Relaxed crystal structures

Ti5NbC4 (C2/m), relaxed in r2SCAN:
{"group": "C2/m", "cell": {"a": 13.296, "b": 3.105, "c": 6.167, "beta": 104.83}, "sites": [["Ti", "2a", 0, 0, 0], ["Ti", "4i", 0.3331, 0, 0.1782], ["Ti", "4i", 0.335, 0, 0.6469], ["Nb", "2c", 0, 0, 0.5], ["C", "4i", 0.1723, 0, 0.5949], ["C", "4i", 0.4966, 0, 0.2393]]}

Ti2NbB4 (Imm2), relaxed in r2SCAN:
{"group": "Imm2", "cell": {"a": 3.275, "b": 3.061, "c": 13.875}, "sites": [["Ti", "2b", 0, 0.5, 0], ["Nb", "2a", 0, 0, 0.1868], ["Ti", "2a", 0, 0, 0.8174], ["B", "2a", 0, 0, 0.3704], ["B", "2a", 0, 0, 0.6308], ["B", "2b", 0, 0.5, 0.4365], ["B", "2b", 0, 0.5, 0.5631]]}

Ti2TaNbC4 (I-4m2), relaxed in r2SCAN:
{"group": "I-4m2", "cell": {"a": 4.401, "c": 8.823}, "sites": [["Ti", "2a", 0, 0, 0], ["Ti", "2c", 0, 0.5, 0.25], ["Nb", "2b", 0, 0, 0.5], ["Ta", "2d", 0, 0.5, 0.75], ["C", "4e", 0, 0, 0.2465], ["C", "4f", 0, 0.5, 0.4985]]}

Ti2NbWC4 (I-4m2), relaxed in r2SCAN:
{"group": "I-4m2", "cell": {"a": 4.364, "c": 8.746}, "sites": [["Ti", "2a", 0, 0, 0], ["Ti", "2c", 0, 0.5, 0.25], ["Nb", "2b", 0, 0, 0.5], ["W", "2d", 0, 0.5, 0.75], ["C", "4e", 0, 0, 0.246], ["C", "4f", 0, 0.5, 0.497]]}

Ti2TaNbC4 (I-4m2), relaxed in PBEsol:
{"group": "I-4m2", "cell": {"a": 4.372, "c": 8.758}, "sites": [["Ti", "2a", 0, 0, 0], ["Ti", "2c", 0, 0.5, 0.25], ["Nb", "2b", 0, 0, 0.5], ["Ta", "2d", 0, 0.5, 0.75], ["C", "4e", 0, 0, 0.2464], ["C", "4f", 0, 0.5, 0.4979]]}

Ti2NbWC4 (P63/mmc), relaxed in r2SCAN:
{"group": "P6_3/mmc", "cell": {"a": 3.061, "c": 20.515}, "sites": [["Nb", "2a", 0, 0, 0], ["Ti", "4f", "1/3", "2/3", 0.6257], ["W", "2c", "1/3", "2/3", 0.25], ["C", "4f", "1/3", "2/3", 0.0651], ["C", "4e", 0, 0, 0.1875]]}

Ti3TaNbC4N (Cm), relaxed in r2SCAN:
{"group": "Im", "cell": {"a": 6.915, "b": 4.377, "c": 6.913, "beta": 90.13}, "sites": [["Ti", "2a", 0, 0, 0], ["Ti", "2a", 0.6068, 0, 0.1981], ["Ti", "2a", 0.3957, 0, 0.8029], ["Nb", "2a", 0.198, 0, 0.3981], ["Ta", "2a", 0.8024, 0, 0.603], ["N", "2a", 0.5034, 0, 0.5018], ["C", "2a", 0.301, 0, 0.0953], ["C", "2a", 0.7009, 0, 0.9037], ["C", "2a", 0.8991, 0, 0.2962], ["C", "2a", 0.0993, 0, 0.7057]]}

Ti2TaNbC4 (P2/c), relaxed in r2SCAN:
{"group": "P2/c", "cell": {"a": 5.395, "b": 6.23, "c": 5.395, "beta": 109.54}, "sites": [["Ti", "2e", 0, 0.1247, 0.25], ["Ti", "2f", 0.5, 0.3747, 0.25], ["Ta", "2e", 0, 0.6259, 0.25], ["Nb", "2f", 0.5, 0.8761, 0.25], ["C", "4g", 0.2462, 0.1264, 0.0023], ["C", "4g", 0.2511, 0.3763, 0.4973]]}

Ti2TaNbC4 (P63mc), relaxed in r2SCAN:
{"group": "P6_3mc", "cell": {"a": 3.119, "c": 20.537}, "sites": [["Ta", "2a", 0, 0, 0], ["Ti", "2b", "1/3", "2/3", 0.1219], ["Ti", "2b", "1/3", "2/3", 0.7395], ["Nb", "2a", 0, 0, 0.3608], ["C", "2b", "1/3", "2/3", 0.5589], ["C", "2a", 0, 0, 0.1802], ["C", "2b", "1/3", "2/3", 0.3011], ["C", "2b", "1/3", "2/3", 0.9315]]}
